Relaxed structures: In0.5625Ga0.4375As/In0.1875Al0.8125As0.5625Sb0.4375 on In0.625Al0.375As(001)

Each layer is strained to the substrate's lattice, and an alloy is one quasirandom cell.

A superlattice of the two layers (Al20As37Ga11In17Sb11), relaxed in r2SCAN:
96
Lattice="8.3835 0 0 0 8.3835 0 0 0 35.4901" pbc="T T T"
In 8.364 0.056 0.739
In 8.337 4.14 0.703
Ga 4.232 4.195 0.823
In 4.201 8.375 0.822
As 2.159 4.258 2.157
As 6.222 4.177 2.273
As 2.069 8.31 2.328
As 6.304 0.023 2.393
Ga 2.088 6.225 3.643
Ga 6.274 2.148 3.713
In 2.104 2.151 3.732
Ga 6.291 6.245 3.664
As 4.189 6.195 5.009
As 8.382 6.183 5.024
As 4.303 2.188 5.169
As 8.268 2.198 5.154
Ga 4.227 4.239 6.526
Ga 8.345 4.232 6.536
In 4.227 8.336 6.548
In 8.339 8.343 6.56
As 2.098 4.202 7.836
As 2.103 0.007 8.045
As 6.283 4.304 7.956
As 6.27 8.279 8.167
In 2.118 2.168 9.508
In 6.272 2.16 9.522
In 2.115 6.233 9.505
Ga 6.273 6.23 9.51
As 8.28 6.26 10.921
As 4.299 6.18 10.995
As 0.008 2.112 11.051
As 4.19 2.208 11.121
Ga 4.225 4.236 12.514
In 4.234 8.345 12.516
In 8.34 8.333 12.528
In 8.358 4.235 12.562
As 2.22 4.315 13.948
As 6.169 4.205 14.028
As 2.102 8.259 14.035
As 6.281 8.381 14.156
In 2.136 2.119 15.406
Ga 6.248 2.15 15.427
Ga 6.24 6.244 15.452
Ga 2.154 6.261 15.463
As 8.376 6.16 16.744
As 8.285 2.222 16.8
As 4.295 2.104 16.926
As 4.213 6.29 16.914
Al 8.36 4.205 18.248
In 8.293 8.366 18.179
Al 4.307 0.021 18.263
Al 4.215 4.186 18.27
As 2.093 4.172 19.605
As 6.288 4.197 19.64
Sb 2.16 0.03 19.786
As 6.224 0.028 19.799
Al 6.261 6.251 21.028
Al 6.338 2.174 21.116
Al 2.122 6.127 21.108
Al 2.019 2.271 21.196
As 8.351 2.293 22.564
Sb 8.353 6.161 22.595
Sb 4.2 2.17 22.713
Sb 4.224 6.214 22.695
In 8.359 0.132 24.036
Al 4.214 8.373 24.19
Al 8.349 4.108 24.253
Al 4.218 4.199 24.391
As 2.06 4.233 25.642
As 6.318 4.145 25.729
Sb 2.125 8.31 25.75
Sb 6.257 0.028 25.838
Al 1.995 6.127 27.212
Al 6.383 6.125 27.195
In 2.124 2.202 27.317
Al 6.284 2.242 27.304
As 8.369 6.114 28.645
As 8.283 2.228 28.722
Sb 4.204 6.222 28.723
As 4.317 2.177 28.797
Al 4.318 0.112 30.134
In 8.3 8.351 30.074
Al 8.358 4.181 30.197
Al 4.215 4.096 30.316
As 2.059 4.134 31.602
As 6.322 4.164 31.641
Sb 2.187 0.033 31.67
As 6.214 0.032 31.685
Al 2.137 6.146 33.029
Al 6.248 6.275 32.95
Al 6.366 2.117 33.088
Al 1.987 2.212 33.169
Sb 8.357 6.297 34.482
As 8.349 2.094 34.551
Sb 4.197 2.196 34.642
Sb 4.224 6.182 34.626
